Relaxed crystal structures

BaCN2 (R-3c), relaxed in r2SCAN:
{"group": "R-3c", "cell": {"a": 14.89, "c": 7.52}, "sites": [["Ba", "18e", 0.2085, 0, 0.25], ["C", "18e", 0.783, 0, 0.25], ["N", "36f", 0.0465, 0.2392, 0.8929]]}

BeGeN2 (Pna21), relaxed in r2SCAN:
{"group": "Pna2_1", "cell": {"a": 10.303, "b": 5.918, "c": 4.845}, "sites": [["Be", "4a", 0.9149, 0.2512, 0], ["Be", "4a", 0.1662, 0.5017, -0.0005], ["Ge", "4a", 0.9199, 0.7436, 0], ["Ge", "4a", 0.1687, 0.0019, 0.0007], ["N", "4a", 0.9119, 0.2574, 0.3656], ["N", "4a", 0.1633, 0.511, 0.365], ["N", "4a", 0.9199, 0.7404, 0.3859], ["N", "4a", 0.1686, -0.0048, 0.3866]]}

BeGeN2 (P41212), relaxed in r2SCAN:
{"group": "P4_12_12", "cell": {"a": 5.111, "c": 5.902}, "sites": [["Be", "4a", 0.818, 0.818, 0], ["Ge", "4a", 0.1704, 0.1704, 0], ["N", "8b", 0.3043, 0.3226, 0.742]]}
